Relaxed structures: Pnma SrHfO3(010) on P4/nmm AgLaOS(102)

3 cells of SrHfO3(010) on 2 of AgLaOS(102), with [101] along [010]; the film is strained by −0.6% and −1.1% in the plane and +0.6% along its normal. The learned potential PET-MAD placed the film on the substrate, for up to three pairs of terminations. DFT then relaxed up to 6 Å on each side of the interface, with the rest of the substrate held and the rest of the film rigid, and the same atoms of each slab alone.

The interface (24 Ag, 30 Hf, 24 La, 114 O, 24 S and 30 Sr atoms), relaxed in r2SCAN+rVV10:
246
Lattice="-8.1043 0 0 -4.0521 -12.118 0 0 0 50.4" pbc="T T F"
O -8.103 -7.492 6.64
O -4.051 -7.492 6.64
S -8.102 -10.886 6.905
S -4.05 -10.886 6.905
Ag -8.102 -1.404 6.935
Ag -4.05 -1.404 6.935
La -10.132 -8.402 7.374
La -6.08 -8.402 7.374
La -8.104 -5.263 7.373
La -4.052 -5.263 7.373
S -6.076 -2.852 7.496
S -2.023 -2.852 7.496
Ag -10.129 -11.979 8.087
Ag -6.077 -11.979 8.087
O -10.131 -6.176 8.124
O -6.079 -6.176 8.124
Ag -8.105 -10.793 9.596
Ag -4.053 -10.793 9.596
O -8.104 -4.812 9.629
O -4.051 -4.812 9.629
S -8.099 -8.189 9.938
S -4.047 -8.189 9.938
La -8.106 -2.51 10.268
La -4.054 -2.51 10.268
La -6.079 -5.721 10.475
La -2.027 -5.721 10.475
S -6.076 -0.061 10.749
S -2.024 -0.061 10.749
Ag -10.132 -9.517 11.111
Ag -6.08 -9.517 11.111
O -6.078 -3.436 11.083
O -2.026 -3.436 11.083
Ag -8.104 -8.13 12.593
Ag -4.052 -8.13 12.593
O -8.104 -2.071 12.593
O -4.052 -2.071 12.593
S -8.104 -5.483 12.937
S -4.052 -5.483 12.937
La -8.104 -11.918 13.276
La -4.052 -11.918 13.276
La -6.078 -2.986 13.417
La -2.026 -2.986 13.417
S -10.13 -9.422 13.756
S -6.078 -9.422 13.756
Ag -10.13 -6.775 14.1
Ag -6.078 -6.775 14.1
O -6.078 -0.716 14.1
O -2.026 -0.716 14.1
O -8.104 -11.479 15.606
O -4.052 -11.479 15.606
Ag -8.104 -5.42 15.606
Ag -4.052 -5.42 15.606
S -8.104 -2.773 15.95
S -4.052 -2.773 15.95
La -8.104 -9.208 16.289
La -4.052 -9.208 16.289
La -6.078 -0.276 16.43
La -2.026 -0.276 16.43
S -10.13 -6.712 16.768
S -6.078 -6.712 16.768
O -10.13 -10.124 17.112
O -6.078 -10.124 17.112
Ag -6.078 -4.065 17.112
Ag -2.026 -4.065 17.112
O -8.104 -8.754 18.599
O -4.055 -8.749 18.611
Ag -8.105 -2.749 18.613
Ag -4.05 -2.751 18.655
S -4.052 -0.065 18.937
S -8.109 -0.04 18.964
La -8.106 -6.489 19.261
La -4.056 -6.469 19.301
La -10.133 -9.676 19.44
La -6.079 -9.679 19.437
S -6.088 -3.997 19.822
S -2.02 -4.003 19.82
Ag -6.093 -1.311 20.012
Ag -2.007 -1.315 20.026
O -10.149 -7.392 20.069
O -6.064 -7.398 20.085
O -8.108 -6.03 21.611
Ag -4.047 -0.084 21.637
O -4.06 -5.991 21.738
Ag -8.096 -0.022 21.7
S -8.119 -9.482 21.94
S -4.017 -9.473 22.106
La -8.119 -3.763 22.237
La -10.12 -6.987 22.407
La -6.092 -6.998 22.415
La -4.072 -3.832 22.702
S -6.08 -1.38 22.687
S -2.047 -1.407 22.695
Ag -6.102 -10.671 22.924
Ag -10.058 -10.717 23.043
O -6.245 -4.723 23.231
O -1.892 -4.691 23.259
O -10.406 -7.043 24.83
O -5.941 -7.058 24.911
O -4.093 -4.64 24.977
O -6.295 -11.02 25.207
Hf -6.147 -4.991 25.32
Hf -2.06 -4.994 25.344
Hf -6.161 -0.992 25.33
Hf -2.076 -0.982 25.346
O -10.079 -11.001 25.418
O -8.182 -8.768 25.409
O -8.17 -0.814 25.393
Hf -10.202 -8.968 25.507
Hf -6.173 -9.036 25.486
O -6.301 -2.991 25.577
O -4.117 -1.065 25.586
O -8.153 -5.16 25.662
O -4.132 -9.084 25.833
O -1.976 -2.988 25.752
Sr -4.155 -2.997 27.248
Sr -8.173 -11.132 27.263
Sr -4.109 -11.131 27.311
Sr -8.152 -2.884 27.328
O -6.381 -9.127 27.429
O -9.993 -8.748 27.437
Sr -4.151 -7.059 27.426
O -2.349 -5.381 27.363
O -5.777 -5.135 27.354
O -6.27 -0.98 27.389
O -1.951 -0.686 27.389
Sr -8.191 -6.966 27.467
O -8.155 -4.689 29.115
O -2.444 -2.997 29.149
O -10.58 -11.048 29.234
O -4.109 -0.572 29.249
O -4.116 -8.681 29.254
O -6.514 -7.044 29.302
Hf -6.122 -5.049 29.437
Hf -2.071 -5.007 29.426
Hf -2.097 -0.992 29.434
Hf -6.105 -0.948 29.437
Hf -10.19 -9.075 29.491
Hf -6.116 -9.065 29.496
O -5.813 -2.997 29.573
O -5.796 -11.072 29.701
O -8.169 -9.379 29.72
O -9.857 -7.024 29.721
O -4.103 -5.324 29.742
O -8.163 -1.309 29.658
Sr -8.036 -11.156 31.494
Sr -4.022 -11.192 31.494
O -10.522 -9.259 31.493
O -5.914 -8.73 31.493
Sr -8.074 -7.153 31.494
Sr -3.984 -7.117 31.494
O -6.47 -5.22 31.493
O -1.862 -4.691 31.493
Sr -8.036 -3.077 31.494
Sr -4.022 -3.114 31.494
O -2.417 -1.18 31.493
O -5.914 -0.651 31.493
O -5.823 -11.068 33.26
O -8.159 -9.348 33.253
O -9.875 -7.029 33.26
O -4.106 -5.308 33.253
O -5.823 -2.99 33.26
O -8.159 -1.269 33.253
Hf -10.182 -9.05 33.541
Hf -6.131 -9.05 33.542
Hf -6.13 -5.01 33.541
Hf -2.079 -5.01 33.542
Hf -6.131 -0.971 33.542
Hf -2.078 -0.971 33.541
O -10.486 -11.069 33.825
O -4.103 -8.749 33.829
O -6.434 -7.03 33.825
O -8.155 -4.71 33.829
O -2.382 -2.99 33.825
O -4.103 -0.671 33.829
Sr -8.279 -10.984 35.591
Sr -4.188 -10.949 35.59
O -6.349 -9.37 35.591
O -9.845 -8.839 35.59
Sr -8.24 -6.91 35.59
Sr -4.227 -6.944 35.591
O -2.296 -5.33 35.591
O -5.793 -4.8 35.59
Sr -8.279 -2.905 35.591
Sr -4.188 -2.87 35.59
O -6.349 -1.291 35.591
O -1.741 -0.761 35.59
O -10.485 -11.07 37.356
O -4.103 -8.751 37.35
O -6.433 -7.03 37.356
O -8.155 -4.712 37.35
O -2.381 -2.991 37.356
O -4.103 -0.672 37.35
Hf -6.131 -9.05 37.639
Hf -10.183 -9.049 37.639
Hf -6.131 -5.01 37.639
Hf -2.079 -5.011 37.639
Hf -6.131 -0.971 37.639
Hf -2.079 -0.97 37.639
O -5.824 -11.068 37.921
O -8.158 -9.347 37.928
O -9.877 -7.029 37.921
O -4.106 -5.308 37.928
O -5.824 -2.99 37.921
O -8.158 -1.268 37.928
Sr -8.038 -11.164 39.671
Sr -4.009 -11.188 39.669
O -10.502 -9.239 39.681
O -5.938 -8.731 39.681
Sr -8.061 -7.148 39.669
Sr -3.986 -7.125 39.671
O -6.45 -5.2 39.681
O -1.886 -4.691 39.681
Sr -8.038 -3.086 39.671
Sr -4.009 -3.109 39.669
O -2.398 -1.16 39.681
O -5.938 -0.652 39.681
O -5.732 -11.07 41.505
O -8.156 -9.445 41.51
O -9.785 -7.031 41.505
O -4.104 -5.406 41.51
O -5.732 -2.991 41.505
O -8.156 -1.366 41.51
Hf -10.203 -9.051 41.774
Hf -6.13 -9.031 41.774
Hf -6.151 -5.012 41.774
Hf -2.078 -4.992 41.774
Hf -6.13 -0.952 41.774
Hf -2.099 -0.972 41.774
O -10.596 -11.069 41.988
O -4.104 -8.639 41.988
O -6.544 -7.03 41.988
O -8.156 -4.6 41.988
O -2.491 -2.99 41.988
O -4.104 -0.56 41.988
Sr -4.316 -11.013 43.655
Sr -8.211 -10.858 43.66
Sr -8.368 -6.974 43.655
Sr -4.159 -6.819 43.66
Sr -4.316 -2.934 43.655
Sr -8.211 -2.779 43.66
O -6.262 -9.381 43.785
O -9.852 -8.918 43.784
O -2.21 -5.342 43.785
O -5.8 -4.878 43.784
O -6.262 -1.303 43.785
O -1.748 -0.839 43.784

The strained slab of Pnma SrHfO3(010) alone (30 Hf, 90 O and 30 Sr atoms), relaxed in r2SCAN+rVV10:
150
Lattice="-8.1043 0 0 -4.0521 -12.118 0 0 0 32" pbc="T T F"
O -5.996 -11.047 6.647
O -10.049 -7.007 6.648
O -5.996 -2.968 6.645
O -8.167 -9.165 6.751
O -4.115 -5.126 6.754
O -8.167 -1.087 6.753
Hf -6.184 -9.067 6.995
Hf -10.166 -8.976 6.995
Hf -2.132 -5.028 6.995
Hf -6.114 -4.936 6.994
Hf -6.184 -0.99 6.995
Hf -2.062 -0.897 6.995
O -10.279 -11.05 7.179
O -4.112 -8.938 7.204
O -6.227 -7.01 7.178
O -8.164 -4.899 7.205
O -2.175 -2.971 7.179
O -4.112 -0.86 7.205
Sr -8.272 -11.02 8.833
Sr -4.134 -10.958 8.821
Sr -4.219 -6.98 8.832
Sr -8.186 -6.918 8.821
Sr -8.272 -2.941 8.834
Sr -4.133 -2.879 8.821
O -6.356 -9.35 8.939
O -9.912 -8.776 8.939
O -2.303 -5.311 8.939
O -5.861 -4.735 8.939
O -6.356 -1.273 8.939
O -1.808 -0.697 8.939
O -10.488 -11.051 10.677
O -4.115 -8.733 10.696
O -6.436 -7.011 10.677
O -8.167 -4.693 10.697
O -2.383 -2.972 10.678
O -4.115 -0.654 10.697
Hf -10.192 -9.038 10.998
Hf -6.127 -9.035 10.997
Hf -6.14 -4.998 10.998
Hf -2.075 -4.996 10.998
Hf -6.127 -0.957 10.997
Hf -2.088 -0.959 10.998
O -5.856 -11.051 11.293
O -8.167 -9.312 11.275
O -9.909 -7.012 11.294
O -4.115 -5.273 11.275
O -5.856 -2.972 11.294
O -8.167 -1.233 11.275
Sr -4.03 -11.171 13.028
Sr -8.044 -11.135 13.028
O -10.529 -9.238 13.027
O -5.922 -8.709 13.027
Sr -8.082 -7.132 13.028
Sr -3.991 -7.096 13.028
O -6.477 -5.199 13.027
O -1.869 -4.67 13.027
Sr -8.044 -3.056 13.028
Sr -4.03 -3.092 13.028
O -2.425 -1.159 13.027
O -5.922 -0.63 13.027
O -5.83 -11.047 14.794
O -8.166 -9.327 14.787
O -9.882 -7.008 14.794
O -4.114 -5.287 14.787
O -5.83 -2.968 14.794
O -8.166 -1.248 14.787
Hf -10.19 -9.029 15.075
Hf -6.138 -9.028 15.076
Hf -6.138 -4.989 15.075
Hf -2.086 -4.989 15.076
Hf -6.138 -0.95 15.076
Hf -2.085 -0.95 15.075
O -10.494 -11.048 15.359
O -4.111 -8.728 15.363
O -6.442 -7.009 15.359
O -8.163 -4.689 15.363
O -2.389 -2.969 15.359
O -4.111 -0.65 15.363
Sr -8.287 -10.962 17.125
Sr -4.195 -10.928 17.124
O -6.356 -9.349 17.125
O -9.853 -8.818 17.124
Sr -8.248 -6.889 17.124
Sr -4.235 -6.923 17.125
O -2.304 -5.309 17.125
O -5.801 -4.779 17.124
Sr -8.287 -2.884 17.125
Sr -4.195 -2.849 17.124
O -6.356 -1.27 17.125
O -1.748 -0.74 17.124
O -10.493 -11.049 18.89
O -4.11 -8.73 18.884
O -6.441 -7.009 18.89
O -8.163 -4.69 18.884
O -2.389 -2.97 18.89
O -4.111 -0.651 18.884
Hf -10.191 -9.028 19.173
Hf -6.138 -9.029 19.173
Hf -6.139 -4.989 19.173
Hf -2.086 -4.99 19.173
Hf -6.138 -0.95 19.173
Hf -2.087 -0.949 19.173
O -5.832 -11.047 19.455
O -8.166 -9.326 19.462
O -9.884 -7.008 19.455
O -4.114 -5.287 19.462
O -5.832 -2.968 19.455
O -8.166 -1.247 19.462
Sr -4.016 -11.167 21.203
Sr -8.046 -11.143 21.205
O -10.51 -9.218 21.215
O -5.946 -8.71 21.215
Sr -8.069 -7.127 21.203
Sr -3.994 -7.104 21.205
O -6.458 -5.179 21.215
O -1.894 -4.67 21.215
Sr -8.046 -3.065 21.205
Sr -4.016 -3.088 21.203
O -2.406 -1.139 21.215
O -5.946 -0.631 21.215
O -5.74 -11.049 23.039
O -8.164 -9.424 23.044
O -9.792 -7.01 23.039
O -4.112 -5.385 23.044
O -5.74 -2.97 23.039
O -8.164 -1.345 23.044
Hf -10.211 -9.03 23.308
Hf -6.138 -9.01 23.308
Hf -6.159 -4.991 23.308
Hf -2.085 -4.971 23.308
Hf -2.107 -0.951 23.308
Hf -6.138 -0.931 23.308
O -10.603 -11.048 23.522
O -4.112 -8.618 23.522
O -6.551 -7.008 23.522
O -8.164 -4.579 23.522
O -2.499 -2.969 23.522
O -4.112 -0.539 23.522
Sr -4.323 -10.992 25.189
Sr -8.219 -10.837 25.194
Sr -8.376 -6.953 25.189
Sr -4.167 -6.798 25.194
Sr -4.323 -2.913 25.189
Sr -8.219 -2.758 25.194
O -6.27 -9.36 25.319
O -9.859 -8.896 25.318
O -2.218 -5.321 25.319
O -5.807 -4.857 25.318
O -6.27 -1.282 25.319
O -1.755 -0.818 25.318

The interface (24 Ag, 30 Hf, 24 La, 114 O, 24 S and 30 Sr atoms), relaxed in r2SCAN+rVV10:
246
Lattice="-8.1043 0 0 -4.0521 -12.118 0 0 0 50.4" pbc="T T F"
O -8.103 -7.492 6.656
O -4.051 -7.492 6.656
S -8.102 -10.886 6.921
S -4.05 -10.886 6.921
Ag -8.102 -1.404 6.952
Ag -4.05 -1.404 6.952
La -10.132 -8.402 7.39
La -6.08 -8.402 7.39
La -8.104 -5.263 7.39
La -4.052 -5.263 7.39
S -6.076 -2.852 7.512
S -2.023 -2.852 7.512
Ag -10.129 -11.979 8.103
Ag -6.077 -11.979 8.103
O -10.131 -6.176 8.14
O -6.079 -6.176 8.14
Ag -8.105 -10.793 9.612
Ag -4.053 -10.793 9.612
O -8.104 -4.812 9.646
O -4.051 -4.812 9.646
S -8.099 -8.189 9.954
S -4.047 -8.189 9.954
La -8.106 -2.51 10.284
La -4.054 -2.51 10.284
La -6.079 -5.721 10.492
La -2.027 -5.721 10.492
S -6.076 -0.061 10.766
S -2.024 -0.061 10.766
Ag -10.132 -9.517 11.128
Ag -6.08 -9.517 11.128
O -6.078 -3.436 11.099
O -2.026 -3.436 11.099
Ag -8.104 -8.13 12.61
Ag -4.052 -8.13 12.61
O -8.104 -2.071 12.61
O -4.052 -2.071 12.61
S -8.104 -5.483 12.954
S -4.052 -5.483 12.954
La -8.104 -11.918 13.292
La -4.052 -11.918 13.292
La -6.078 -2.986 13.433
La -2.026 -2.986 13.433
S -10.13 -9.422 13.772
S -6.078 -9.422 13.772
Ag -10.13 -6.775 14.116
Ag -6.078 -6.775 14.116
O -6.078 -0.716 14.116
O -2.026 -0.716 14.116
O -8.104 -11.479 15.622
O -4.052 -11.479 15.622
Ag -8.104 -5.42 15.622
Ag -4.052 -5.42 15.622
S -8.104 -2.773 15.966
S -4.052 -2.773 15.966
La -8.104 -9.208 16.305
La -4.052 -9.208 16.305
La -6.078 -0.276 16.446
La -2.026 -0.276 16.446
S -10.13 -6.712 16.785
S -6.078 -6.712 16.785
O -10.13 -10.124 17.129
O -6.078 -10.124 17.129
Ag -6.078 -4.065 17.129
Ag -2.026 -4.065 17.129
O -8.106 -8.763 18.648
O -4.055 -8.766 18.649
Ag -8.095 -2.753 18.637
Ag -4.043 -2.764 18.635
S -8.106 -0.043 18.937
S -4.064 -0.046 18.911
La -8.129 -6.489 19.348
La -4.062 -6.484 19.327
La -10.134 -9.682 19.456
La -6.083 -9.676 19.456
S -6.102 -4.024 19.803
S -2.048 -4.039 19.806
Ag -6.035 -1.363 20.027
Ag -1.998 -1.349 19.996
O -10.147 -7.428 20.145
O -6.081 -7.407 20.142
Ag -8.014 -12.083 21.519
Ag -8.013 -0.04 21.56
O -8.204 -6.064 21.713
O -4.125 -6.044 21.693
S -7.896 -9.437 22.143
S -3.867 -9.48 22.194
La -4.323 -3.763 22.439
La -10.134 -6.991 22.486
La -6.061 -6.968 22.461
La -8.396 -3.757 22.456
S -2.085 -1.384 22.589
S -6.058 -1.323 22.649
Ag -9.931 -10.77 23.037
Ag -5.903 -10.809 23.005
O -6.322 -4.726 23.084
O -2.254 -4.73 23.205
O -9.569 -7.445 25.048
O -5.075 -7.06 25.023
O -4.849 -3.365 25.114
O -8.588 -3.095 25.109
O -5.459 -11.392 25.174
O -9.085 -11.021 25.173
Sr -7.47 -0.887 25.172
Sr -3.451 -0.941 25.166
Sr -7.49 -9.181 25.278
Sr -3.428 -9.091 25.265
Sr -3.195 -5.215 25.397
Sr -6.907 -4.929 25.405
O -7.26 -6.864 26.907
O -5.58 -1.105 26.889
O -11.334 -10.823 26.976
O -5.598 -9.184 26.959
O -9.548 -5.138 27.038
O -3.034 -2.684 27.021
Hf -9.263 -7.166 27.136
Hf -9.13 -3.117 27.1
Hf -9.326 -11.211 27.198
Hf -5.262 -11.211 27.189
Hf -5.252 -7.195 27.164
Hf -5.056 -3.061 27.158
O -3.211 -7.477 27.349
O -8.932 -9.182 27.432
O -4.9 -5.147 27.37
O -0.736 -1.091 27.398
O -7.28 -11.55 27.452
O -7.098 -3.431 27.482
O -9.617 -11.399 29.246
O -5.031 -10.874 29.241
Sr -11.177 -9.266 29.239
Sr -7.149 -9.299 29.25
O -5.52 -7.356 29.217
O -9.073 -6.885 29.215
Sr -7.136 -5.217 29.237
Sr -3.051 -5.214 29.238
O -1.342 -3.321 29.225
O -4.888 -2.812 29.233
Sr -7.115 -1.278 29.234
Sr -2.966 -1.216 29.247
O -7.211 -11.501 30.989
O -8.927 -9.182 30.996
O -3.159 -7.461 30.989
O -4.875 -5.142 30.996
O -7.211 -3.422 30.989
O -0.823 -1.103 30.996
Hf -9.234 -11.203 31.277
Hf -5.183 -11.203 31.277
Hf -9.235 -7.163 31.277
Hf -5.182 -7.163 31.277
Hf -5.183 -3.124 31.277
Hf -1.13 -3.124 31.277
O -11.259 -10.902 31.565
O -5.486 -9.183 31.56
O -7.207 -6.863 31.565
O -9.538 -5.143 31.56
O -3.155 -2.824 31.565
O -5.486 -1.104 31.56
O -5.401 -11.523 33.326
O -8.897 -10.992 33.326
Sr -7.292 -9.063 33.326
Sr -3.279 -9.097 33.327
O -9.453 -7.483 33.326
O -4.845 -6.953 33.326
Sr -7.332 -5.058 33.327
Sr -3.24 -5.023 33.326
O -5.401 -3.444 33.326
O -8.897 -2.914 33.326
Sr -7.292 -0.984 33.326
Sr -3.279 -1.018 33.327
O -11.259 -10.904 35.086
O -5.485 -9.183 35.092
O -7.207 -6.864 35.086
O -9.537 -5.144 35.092
O -3.155 -2.825 35.086
O -5.485 -1.105 35.092
Hf -9.236 -11.202 35.374
Hf -5.183 -11.203 35.374
Hf -9.235 -7.164 35.374
Hf -5.183 -7.163 35.374
Hf -5.183 -3.124 35.374
Hf -1.131 -3.123 35.374
O -7.21 -11.5 35.663
O -8.929 -9.182 35.657
O -3.158 -7.461 35.663
O -4.877 -5.142 35.657
O -7.21 -3.421 35.663
O -0.825 -1.103 35.657
O -9.574 -11.412 37.423
O -4.966 -10.883 37.423
Sr -11.14 -9.27 37.424
Sr -7.126 -9.306 37.423
O -5.522 -7.373 37.423
O -9.018 -6.844 37.423
Sr -3.074 -5.266 37.423
Sr -7.088 -5.23 37.424
O -1.47 -3.333 37.423
O -4.966 -2.804 37.423
Sr -7.126 -1.227 37.423
Sr -3.036 -1.191 37.424
O -7.211 -11.501 39.183
O -8.927 -9.182 39.19
O -3.159 -7.461 39.183
O -4.875 -5.142 39.19
O -7.211 -3.422 39.183
O -0.823 -1.103 39.19
Hf -9.238 -11.211 39.459
Hf -5.174 -11.204 39.459
Hf -9.226 -7.165 39.459
Hf -5.185 -7.172 39.459
Hf -5.174 -3.126 39.459
Hf -1.133 -3.133 39.459
O -11.261 -10.882 39.754
O -5.499 -9.183 39.763
O -7.209 -6.843 39.754
O -9.551 -5.144 39.763
O -3.157 -2.804 39.754
O -5.499 -1.105 39.763
O -5.392 -11.512 41.513
O -8.939 -10.983 41.513
O -9.445 -7.473 41.513
O -4.887 -6.944 41.513
O -5.392 -3.434 41.513
O -8.939 -2.905 41.513
Sr -7.247 -9.075 41.631
Sr -3.272 -9.144 41.628
Sr -7.324 -5.105 41.628
Sr -3.195 -5.036 41.631
Sr -3.272 -1.066 41.628
Sr -7.247 -0.996 41.631
O -11.253 -11.07 43.268
O -5.317 -9.192 43.278
O -7.201 -7.031 43.268
O -9.369 -5.152 43.278
O -3.149 -2.992 43.268
O -5.317 -1.113 43.278
Hf -9.207 -11.151 43.462
Hf -5.234 -11.237 43.462
Hf -9.287 -7.198 43.462
Hf -5.154 -7.112 43.462
Hf -5.234 -3.158 43.462
Hf -1.102 -3.072 43.462
O -7.209 -11.421 43.712
O -3.157 -7.382 43.712
O -7.209 -3.342 43.712
O -9.015 -9.184 43.752
O -4.963 -5.144 43.752
O -0.91 -1.105 43.752

The strained slab of Pnma SrHfO3(010) alone (30 Hf, 90 O and 30 Sr atoms), relaxed in r2SCAN+rVV10:
150
Lattice="-8.1043 0 0 -4.0521 -12.118 0 0 0 32" pbc="T T F"
O -5.32 -11.514 6.689
O -8.924 -11.06 6.689
O -9.374 -7.472 6.689
O -4.873 -7.019 6.689
O -5.321 -3.429 6.689
O -8.923 -2.987 6.689
Sr -7.427 -9.117 6.828
Sr -3.22 -8.965 6.826
Sr -3.371 -5.076 6.829
Sr -7.266 -4.926 6.825
Sr -7.425 -1.044 6.828
Sr -3.221 -0.886 6.826
O -11.269 -10.776 8.496
O -5.609 -9.172 8.492
O -7.217 -6.737 8.495
O -9.664 -5.134 8.499
O -3.164 -2.698 8.495
O -5.61 -1.093 8.495
Hf -9.263 -11.194 8.703
Hf -5.188 -11.175 8.703
Hf -5.21 -7.156 8.703
Hf -9.24 -7.135 8.704
Hf -5.187 -3.094 8.705
Hf -1.158 -3.117 8.704
O -7.215 -11.585 8.959
O -8.846 -9.174 8.964
O -3.163 -7.546 8.96
O -4.795 -5.134 8.963
O -7.214 -3.506 8.959
O -0.741 -1.096 8.964
O -9.551 -11.389 10.787
O -4.992 -10.885 10.787
Sr -11.149 -9.27 10.805
Sr -7.12 -9.295 10.807
O -5.5 -7.351 10.786
O -9.044 -6.845 10.787
Sr -3.068 -5.257 10.807
Sr -7.097 -5.23 10.806
O -1.447 -3.311 10.787
O -4.991 -2.804 10.787
Sr -7.12 -1.215 10.807
Sr -3.043 -1.19 10.805
O -7.217 -11.493 12.548
O -3.165 -7.454 12.548
O -7.217 -3.414 12.548
O -8.933 -9.174 12.555
O -4.881 -5.135 12.555
O -0.829 -1.095 12.555
Hf -9.24 -11.195 12.836
Hf -5.189 -11.195 12.836
Hf -9.241 -7.155 12.836
Hf -5.188 -7.155 12.836
Hf -5.189 -3.116 12.836
Hf -1.136 -3.116 12.836
O -11.265 -10.895 13.124
O -5.492 -9.175 13.119
O -7.213 -6.855 13.124
O -9.544 -5.136 13.119
O -3.161 -2.816 13.124
O -5.492 -1.096 13.119
O -5.407 -11.515 14.885
O -8.903 -10.985 14.885
Sr -7.298 -9.055 14.885
Sr -3.285 -9.089 14.886
O -9.459 -7.475 14.885
O -4.851 -6.945 14.885
Sr -7.338 -5.05 14.886
Sr -3.246 -5.016 14.885
O -5.407 -3.436 14.885
O -8.903 -2.906 14.885
Sr -7.298 -0.976 14.885
Sr -3.285 -1.011 14.886
O -11.265 -10.896 16.645
O -7.213 -6.857 16.645
O -3.161 -2.817 16.645
O -5.491 -9.175 16.651
O -9.543 -5.136 16.651
O -5.491 -1.097 16.651
Hf -9.242 -11.194 16.933
Hf -5.189 -11.195 16.933
Hf -9.241 -7.156 16.933
Hf -5.189 -7.155 16.933
Hf -5.189 -3.116 16.933
Hf -1.137 -3.115 16.933
O -7.216 -11.492 17.222
O -8.935 -9.174 17.215
O -3.164 -7.453 17.222
O -4.883 -5.135 17.215
O -7.216 -3.414 17.222
O -0.831 -1.095 17.215
O -9.58 -11.404 18.982
O -4.972 -10.875 18.982
Sr -11.146 -9.262 18.983
Sr -7.132 -9.298 18.982
O -5.528 -7.365 18.982
O -9.024 -6.836 18.982
Sr -3.08 -5.259 18.982
Sr -7.094 -5.223 18.983
O -1.476 -3.325 18.982
O -4.972 -2.797 18.982
Sr -7.132 -1.219 18.982
Sr -3.042 -1.183 18.983
O -7.217 -11.493 20.742
O -8.933 -9.174 20.749
O -3.165 -7.454 20.742
O -4.881 -5.135 20.749
O -7.217 -3.414 20.742
O -0.829 -1.095 20.749
Hf -9.243 -11.204 21.018
Hf -5.18 -11.196 21.018
Hf -9.232 -7.157 21.018
Hf -5.191 -7.164 21.018
Hf -5.18 -3.118 21.018
Hf -1.139 -3.125 21.018
O -11.267 -10.874 21.313
O -5.505 -9.175 21.322
O -7.215 -6.835 21.313
O -9.557 -5.136 21.322
O -3.163 -2.796 21.313
O -5.505 -1.097 21.322
O -5.398 -11.504 23.072
O -8.945 -10.975 23.072
O -9.45 -7.465 23.072
O -4.893 -6.936 23.072
O -5.398 -3.426 23.072
O -8.945 -2.897 23.072
Sr -7.253 -9.067 23.19
Sr -3.278 -9.136 23.187
Sr -7.33 -5.097 23.187
Sr -3.201 -5.028 23.19
Sr -3.278 -1.058 23.187
Sr -7.253 -0.989 23.19
O -11.259 -11.063 24.827
O -5.323 -9.184 24.837
O -7.207 -7.023 24.827
O -9.375 -5.144 24.837
O -3.155 -2.984 24.827
O -5.323 -1.105 24.837
Hf -5.24 -11.229 25.021
Hf -9.213 -11.143 25.021
Hf -9.293 -7.19 25.021
Hf -5.16 -7.104 25.021
Hf -5.24 -3.151 25.021
Hf -1.108 -3.064 25.021
O -7.215 -11.413 25.27
O -9.021 -9.176 25.311
O -3.163 -7.374 25.27
O -4.969 -5.136 25.311
O -7.215 -3.335 25.27
O -0.916 -1.097 25.311
